Relaxed structures from a DFT study of an adlayer of atomic H on Si-terminated Mo5Si3(110)

They can include metastable forms and reference structures, such as a clean host or a free molecule. Learned potentials proposed many of the starting structures, and made any amorphous part.

A slab (H20Mo30Si24), relaxed in rev-vdW-DF2 with the first 21 atoms held:
74
Lattice="10.0396 0 0 -0.743 10.012 0 0 0 22.5" pbc="T T F"
Si 9.141 0.834 6
Si 7.344 2.503 6
Si 5.547 4.172 6
Si 3.75 5.84 6
Si 1.953 7.509 6
Si 0.156 9.178 6
Mo 6.842 0.161 7.01
Mo 1.4 1.508 7.01
Mo 3.248 3.498 7.01
Mo 7.846 4.845 7.01
Mo -0.346 6.835 7.01
Mo 4.251 8.183 7.01
Si 4.121 0.834 7.129
Si 0.527 4.172 7.129
Si 6.973 7.509 7.129
Mo 8.93 2.409 8.058
Mo 5.758 2.597 8.058
Mo 5.335 5.746 8.058
Mo 2.164 5.935 8.058
Mo 1.741 9.083 8.058
Mo 8.61 9.272 8.058
Mo 5.022 0.015 9.38
Si 0.765 0.832 9.356
Si 7.479 0.846 9.432
Mo 3.23 1.648 9.376
Si 3.872 4.163 9.404
Si 7.219 4.162 9.356
Mo 7.849 6.68 9.376
Si 0.27 7.507 9.404
Si 3.629 7.512 9.428
Mo 6.089 8.347 9.38
Mo 1.42 3.352 9.475
Mo -0.356 5.002 9.474
Mo 8.981 2.463 10.82
Mo 5.801 2.614 10.78
Mo 5.277 5.761 10.785
Mo 2.129 5.896 10.797
Mo 1.761 9.025 10.785
Mo 8.623 9.315 10.78
Si 4.156 0.818 11.655
Mo 1.476 1.392 11.725
Mo 7.726 4.912 11.725
Si 6.954 7.542 11.655
Mo 3.372 3.381 11.893
Si 0.518 4.164 11.905
Mo -0.471 6.95 11.893
Mo 4.266 8.199 11.941
Mo 6.868 0.187 11.954
Si 9.198 0.912 12.837
Si 7.419 2.564 12.837
Si 5.587 4.204 12.891
Si 3.706 5.796 12.885
Si 1.913 7.462 12.885
Si 0.186 9.219 12.892
H 2.13 2.581 12.961
H 8.86 5.654 12.963
H 5.189 9.194 13.164
H 2.91 4.215 13.33
H 0.393 6.549 13.331
H 1.71 0.983 13.389
H 6.371 1.012 13.387
H 3.916 2.743 13.377
H 0.529 4.172 13.4
H 7.3 5.114 13.389
H 4.758 7.389 13.366
H 8.893 7.448 13.377
H 3.424 8.63 13.367
H 6.979 9.764 13.389
H 9.334 1.044 14.321
H 7.54 2.71 14.321
H 5.561 4.152 14.385
H 3.722 5.812 14.383
H 1.928 7.479 14.383
H 0.137 9.19 14.386

A slab (H20Mo30Si24), relaxed in rev-vdW-DF2 with the first 21 atoms held:
74
Lattice="10.0396 0 0 -0.743 10.012 0 0 0 22.5" pbc="T T F"
Si 9.141 0.834 6
Si 7.344 2.503 6
Si 5.547 4.172 6
Si 3.75 5.84 6
Si 1.953 7.509 6
Si 0.156 9.178 6
Mo 6.842 0.161 7.01
Mo 1.4 1.508 7.01
Mo 3.248 3.498 7.01
Mo 7.846 4.845 7.01
Mo -0.346 6.835 7.01
Mo 4.251 8.183 7.01
Si 4.121 0.834 7.129
Si 0.527 4.172 7.129
Si 6.973 7.509 7.129
Mo 8.93 2.409 8.058
Mo 5.758 2.597 8.058
Mo 5.335 5.746 8.058
Mo 2.164 5.935 8.058
Mo 1.741 9.083 8.058
Mo 8.61 9.272 8.058
Si 3.868 4.191 9.349
Si 0.746 0.841 9.364
Si 7.49 0.83 9.412
Mo 1.419 3.352 9.383
Si 7.216 4.146 9.355
Mo -0.365 4.996 9.391
Si 0.301 7.506 9.363
Si 3.636 7.496 9.402
Mo 6.087 8.335 9.432
Mo 5.013 0.015 9.456
Mo 3.227 1.655 9.468
Mo 7.862 6.684 9.464
Mo 8.933 2.427 10.805
Mo 5.719 2.57 10.768
Mo 5.342 5.718 10.76
Mo 2.158 5.938 10.801
Mo 1.782 9.116 10.759
Mo 8.641 9.232 10.786
Mo 1.36 1.557 11.743
Mo 3.227 3.54 11.75
Si 0.534 4.169 11.704
Mo 7.867 4.808 11.75
Mo -0.268 6.764 11.761
Mo 6.904 0.187 11.868
Si 4.124 0.852 11.908
Si 6.891 7.482 11.854
Mo 4.221 8.137 11.868
H 8.936 8.268 12.462
Si 7.336 2.523 12.85
Si 5.548 4.169 12.793
Si 0.324 9.345 12.833
Si 9.171 0.882 12.853
Si 3.746 5.817 12.853
Si 1.93 7.505 12.87
H 5.172 9.188 13.024
H 2.477 2.681 13.227
H 8.678 5.673 13.198
H 6.389 0.962 13.322
H 4.736 7.372 13.326
H 7.049 7.401 13.346
H 3.421 8.616 13.314
H 6.988 9.732 13.309
H 4.08 0.896 13.409
H 1.504 1.541 13.475
H 3.127 3.341 13.522
H 8.001 4.995 13.511
H -0.196 6.539 13.474
H 9.243 0.976 14.343
H 7.449 2.607 14.34
H 5.544 4.168 14.293
H 3.627 5.733 14.343
H 0.134 9.162 14.302
H 1.896 7.43 14.363

A slab (H20Mo30Si24), relaxed in rev-vdW-DF2 with the first 21 atoms held:
74
Lattice="10.0396 0 0 -0.743 10.012 0 0 0 22.5" pbc="T T F"
Si 9.141 0.834 6
Si 7.344 2.503 6
Si 5.547 4.172 6
Si 3.75 5.84 6
Si 1.953 7.509 6
Si 0.156 9.178 6
Mo 6.842 0.161 7.01
Mo 1.4 1.508 7.01
Mo 3.248 3.498 7.01
Mo 7.846 4.845 7.01
Mo -0.346 6.835 7.01
Mo 4.251 8.183 7.01
Si 4.121 0.834 7.129
Si 0.527 4.172 7.129
Si 6.973 7.509 7.129
Mo 8.93 2.409 8.058
Mo 5.758 2.597 8.058
Mo 5.335 5.746 8.058
Mo 2.164 5.935 8.058
Mo 1.741 9.083 8.058
Mo 8.61 9.272 8.058
Si 3.886 4.176 9.349
Mo 5.017 0.029 9.448
Si 0.749 0.827 9.367
Si 7.491 0.842 9.353
Mo 1.422 3.351 9.382
Si 7.229 4.157 9.411
Mo -0.359 5.005 9.383
Si 0.298 7.512 9.376
Si 3.628 7.519 9.383
Mo 6.088 8.349 9.425
Mo 3.226 1.654 9.472
Mo 7.856 6.689 9.485
Mo 5.355 5.731 10.744
Mo 8.931 2.38 10.774
Mo 5.714 2.578 10.799
Mo 2.194 5.947 10.781
Mo 1.777 9.132 10.773
Mo 8.623 9.209 10.805
Mo 6.89 0.184 11.735
Mo 3.2 3.558 11.74
Si 0.523 4.174 11.684
Mo 1.341 1.571 11.755
Mo -0.209 6.779 11.784
Mo 4.216 8.165 11.838
Si 4.131 0.87 11.935
Mo 7.916 4.731 11.9
Si 6.879 7.528 11.862
H 8.982 8.238 12.529
Si 9.137 0.833 12.825
Si 7.292 2.445 12.85
Si 5.539 4.154 12.822
Si 3.777 5.844 12.846
Si 0.323 9.357 12.845
Si 1.951 7.522 12.887
H 8.705 5.963 12.978
H 5.224 9.225 13
H 2.453 2.693 13.216
H 6.997 5.122 13.327
H 4.747 7.444 13.311
H 7.033 7.462 13.349
H 3.502 8.696 13.298
H 4.095 0.932 13.438
H 8.538 4.176 13.391
H 0.197 6.529 13.434
H 6.912 0.095 13.459
H 1.453 1.611 13.489
H 3.074 3.394 13.51
H 9.142 0.837 14.32
H 7.234 2.398 14.342
H 5.408 3.989 14.305
H 3.687 5.765 14.339
H 0.173 9.177 14.319
H 1.986 7.528 14.381

A slab (H24Mo30Si24), relaxed in rev-vdW-DF2 with the first 21 atoms held:
78
Lattice="10.0396 0 0 -0.743 10.012 0 0 0 22.5" pbc="T T F"
Si 9.141 0.834 6
Si 7.344 2.503 6
Si 5.547 4.172 6
Si 3.75 5.84 6
Si 1.953 7.509 6
Si 0.156 9.178 6
Mo 6.842 0.161 7.01
Mo 1.4 1.508 7.01
Mo 3.248 3.498 7.01
Mo 7.846 4.845 7.01
Mo -0.346 6.835 7.01
Mo 4.251 8.183 7.01
Si 4.121 0.834 7.129
Si 0.527 4.172 7.129
Si 6.973 7.509 7.129
Mo 8.93 2.409 8.058
Mo 5.758 2.597 8.058
Mo 5.335 5.746 8.058
Mo 2.164 5.935 8.058
Mo 1.741 9.083 8.058
Mo 8.61 9.272 8.058
Si 7.477 0.847 9.346
Si 3.883 4.162 9.333
Mo 5.023 0.014 9.409
Si 0.778 0.83 9.395
Mo 1.416 3.342 9.43
Si 7.219 4.175 9.396
Mo 7.86 6.676 9.419
Si 0.264 7.517 9.386
Si 3.637 7.513 9.377
Mo 3.247 1.647 9.457
Mo -0.351 4.991 9.457
Mo 6.096 8.327 9.457
Mo 5.301 5.708 10.748
Mo 8.923 2.41 10.764
Mo 5.738 2.614 10.782
Mo 2.161 5.948 10.755
Mo 1.736 9.058 10.771
Mo 8.604 9.297 10.791
Mo 6.817 0.26 11.717
Mo 3.222 3.604 11.716
Mo -0.309 6.898 11.841
Si 6.985 7.408 11.81
Mo 4.204 8.164 11.843
Si 4.139 0.733 11.853
Mo 1.403 1.479 11.871
Si 0.542 4.164 11.856
Mo 7.824 4.808 11.882
H 4.709 2.819 12.47
H 7.579 9.478 12.45
Si 9.246 0.977 12.875
Si 7.34 2.486 12.878
Si 5.628 4.311 12.881
Si 3.708 5.826 12.883
Si 1.969 7.537 12.891
H 5.281 9.149 12.934
Si 0.179 9.196 12.889
H 2.433 2.513 12.957
H 8.838 5.829 13.003
H 1.983 0.755 13.31
H 4.14 0.933 13.34
H 8.412 4.062 13.306
H 0.54 6.423 13.267
H 4.711 7.336 13.274
H 6.926 7.568 13.296
H 9.171 7.604 13.298
H 3.614 8.738 13.333
H 6.549 0.617 13.38
H 0.718 2 13.372
H 2.944 3.959 13.376
H 0.567 4.204 13.354
H 7.141 5.328 13.382
H 9.023 0.723 14.328
H 5.42 4.054 14.336
H 7.29 2.478 14.373
H 3.669 5.808 14.381
H 1.974 7.599 14.388
H 0.139 9.2 14.385

A slab (H24Mo30Si24), relaxed in rev-vdW-DF2 with the first 21 atoms held:
78
Lattice="10.0396 0 0 -0.743 10.012 0 0 0 22.5" pbc="T T F"
Si 9.141 0.834 6
Si 7.344 2.503 6
Si 5.547 4.172 6
Si 3.75 5.84 6
Si 1.953 7.509 6
Si 0.156 9.178 6
Mo 6.842 0.161 7.01
Mo 1.4 1.508 7.01
Mo 3.248 3.498 7.01
Mo 7.846 4.845 7.01
Mo -0.346 6.835 7.01
Mo 4.251 8.183 7.01
Si 4.121 0.834 7.129
Si 0.527 4.172 7.129
Si 6.973 7.509 7.129
Mo 8.93 2.409 8.058
Mo 5.758 2.597 8.058
Mo 5.335 5.746 8.058
Mo 2.164 5.935 8.058
Mo 1.741 9.083 8.058
Mo 8.61 9.272 8.058
Si 7.464 0.855 9.341
Si 3.896 4.165 9.346
Si 3.623 7.502 9.335
Mo 5.01 0.003 9.421
Si 0.792 0.819 9.403
Mo 3.245 1.653 9.434
Mo 1.423 3.346 9.43
Si 7.213 4.184 9.395
Mo 7.852 6.679 9.428
Si 0.26 7.522 9.399
Mo 6.094 8.334 9.446
Mo -0.351 5 9.467
Mo 8.939 2.407 10.743
Mo 5.769 2.614 10.789
Mo 5.298 5.743 10.787
Mo 2.154 5.951 10.753
Mo 1.754 9.041 10.785
Mo 8.592 9.296 10.796
Mo 6.819 0.212 11.721
Mo 3.232 3.608 11.729
Mo 4.275 8.134 11.731
Si 4.151 0.832 11.815
Si 0.548 4.155 11.849
Mo 1.425 1.469 11.877
Mo 7.797 4.808 11.88
Mo -0.349 6.894 11.879
Si 6.962 7.422 11.856
H 2.779 8.942 12.429
H 7.584 9.454 12.444
H 4.716 2.803 12.476
Si 9.246 0.989 12.87
Si 7.342 2.473 12.858
Si 5.619 4.301 12.885
Si 3.735 5.851 12.86
Si 1.873 7.382 12.878
Si 0.155 9.185 12.884
H 2.442 2.518 12.971
H 8.809 5.79 13.017
H 5.158 9.15 13.067
H 1.99 0.719 13.309
H 4.178 0.847 13.318
H 8.363 4 13.293
H 0.54 4.194 13.346
H 9.075 7.595 13.307
H 6.568 0.21 13.434
H 0.716 1.977 13.374
H 2.945 4.071 13.372
H 7.137 5.327 13.385
H 0.399 6.419 13.371
H 6.877 7.569 13.351
H 4.544 8.205 13.448
H 9.037 0.717 14.323
H 7.215 2.412 14.348
H 5.413 4.056 14.341
H 2.067 7.689 14.327
H 3.814 5.919 14.355
H 0.133 9.182 14.381

A slab (H24Mo30Si24), relaxed in rev-vdW-DF2 with the first 21 atoms held:
78
Lattice="10.0396 0 0 -0.743 10.012 0 0 0 22.5" pbc="T T F"
Si 9.141 0.834 6
Si 7.344 2.503 6
Si 5.547 4.172 6
Si 3.75 5.84 6
Si 1.953 7.509 6
Si 0.156 9.178 6
Mo 6.842 0.161 7.01
Mo 1.4 1.508 7.01
Mo 3.248 3.498 7.01
Mo 7.846 4.845 7.01
Mo -0.346 6.835 7.01
Mo 4.251 8.183 7.01
Si 4.121 0.834 7.129
Si 0.527 4.172 7.129
Si 6.973 7.509 7.129
Mo 8.93 2.409 8.058
Mo 5.758 2.597 8.058
Mo 5.335 5.746 8.058
Mo 2.164 5.935 8.058
Mo 1.741 9.083 8.058
Mo 8.61 9.272 8.058
Si 7.467 0.845 9.346
Si 3.873 4.182 9.345
Si 0.279 7.519 9.345
Mo 5.017 0.006 9.418
Si 0.778 0.838 9.392
Mo 1.423 3.343 9.418
Si 7.223 4.175 9.392
Mo 7.868 6.681 9.418
Si 3.629 7.512 9.392
Mo 3.246 1.652 9.454
Mo -0.348 4.99 9.454
Mo 6.097 8.327 9.454
Mo 8.912 2.386 10.762
Mo 5.738 2.626 10.779
Mo 5.318 5.723 10.763
Mo 2.144 5.963 10.78
Mo 1.724 9.06 10.763
Mo 8.589 9.301 10.779
Mo 6.824 0.266 11.728
Mo 3.231 3.602 11.728
Mo -0.364 6.94 11.728
Si 4.134 0.743 11.832
Si 0.54 4.08 11.831
Si 6.986 7.418 11.831
Mo 1.39 1.476 11.873
Mo 7.836 4.813 11.874
Mo 4.241 8.15 11.874
H 4.715 2.829 12.49
H 1.121 6.166 12.489
H 7.567 9.504 12.488
Si 9.242 0.976 12.886
Si 7.341 2.492 12.88
Si 5.647 4.314 12.886
Si 3.746 5.828 12.881
Si 2.053 7.651 12.886
Si 0.152 9.166 12.881
H 2.449 2.489 12.954
H 8.895 5.827 12.954
H 5.301 9.163 12.953
H 1.953 0.717 13.304
H 4.139 0.908 13.322
H 8.399 4.057 13.305
H 0.546 4.246 13.322
H 4.804 7.393 13.305
H 6.991 7.583 13.322
H 6.542 0.648 13.382
H 0.739 2.015 13.378
H 2.949 3.986 13.382
H 7.185 5.352 13.378
H 9.393 7.324 13.382
H 3.591 8.689 13.378
H 9.036 0.742 14.345
H 5.442 4.081 14.345
H 1.847 7.417 14.345
H 7.295 2.49 14.376
H 3.7 5.827 14.377
H 0.107 9.165 14.377

A slab (H24Mo30Si24), relaxed in rev-vdW-DF2 with the first 21 atoms held:
78
Lattice="10.0396 0 0 -0.743 10.012 0 0 0 22.5" pbc="T T F"
Si 9.141 0.834 6
Si 7.344 2.503 6
Si 5.547 4.172 6
Si 3.75 5.84 6
Si 1.953 7.509 6
Si 0.156 9.178 6
Mo 6.842 0.161 7.01
Mo 1.4 1.508 7.01
Mo 3.248 3.498 7.01
Mo 7.846 4.845 7.01
Mo -0.346 6.835 7.01
Mo 4.251 8.183 7.01
Si 4.121 0.834 7.129
Si 0.527 4.172 7.129
Si 6.973 7.509 7.129
Mo 8.93 2.409 8.058
Mo 5.758 2.597 8.058
Mo 5.335 5.746 8.058
Mo 2.164 5.935 8.058
Mo 1.741 9.083 8.058
Mo 8.61 9.272 8.058
Si 7.462 0.843 9.323
Si 3.882 4.171 9.349
Mo 5.012 0.024 9.429
Si 0.769 0.833 9.379
Mo 3.242 1.656 9.445
Si 7.226 4.165 9.401
Mo -0.358 4.991 9.435
Mo 7.859 6.686 9.446
Si 0.287 7.502 9.389
Si 3.631 7.524 9.372
Mo 6.09 8.331 9.448
Mo 1.41 3.346 9.451
Mo 8.887 2.364 10.726
Mo 5.723 2.612 10.796
Mo 5.353 5.739 10.76
Mo 2.222 5.951 10.755
Mo 1.728 9.081 10.782
Mo 8.602 9.257 10.774
Mo 6.878 0.205 11.706
Mo 1.376 1.44 11.835
Mo 3.236 3.528 11.783
Si 0.45 4.128 11.812
Mo -0.266 6.869 11.842
Mo 4.222 8.195 11.832
Si 4.109 0.767 11.877
Mo 7.839 4.799 11.891
Si 6.996 7.518 11.863
H 2.385 4.992 12.448
H 4.738 2.768 12.475
Si 9.117 0.784 12.844
Si 7.342 2.48 12.843
Si 5.638 4.308 12.887
Si 3.884 5.973 12.872
Si 1.995 7.573 12.885
Si 0.159 9.181 12.884
H 8.834 5.847 13.009
H 2.353 2.525 13.06
H 5.341 9.349 13.123
H 0.468 1.899 13.251
H 8.404 4.035 13.324
H 0.586 4.142 13.306
H 0.588 6.392 13.265
H 4.8 7.554 13.338
H 9.227 7.601 13.298
H 3.633 8.819 13.305
H 4.189 0.935 13.372
H 1.985 0.96 13.353
H 7.154 5.33 13.384
H 6.996 7.57 13.363
H 6.726 0.048 13.465
H 3.046 3.351 13.495
H 9.025 0.668 14.336
H 7.208 2.387 14.333
H 5.447 4.074 14.348
H 3.668 5.778 14.338
H 2.01 7.621 14.383
H 0.189 9.208 14.38
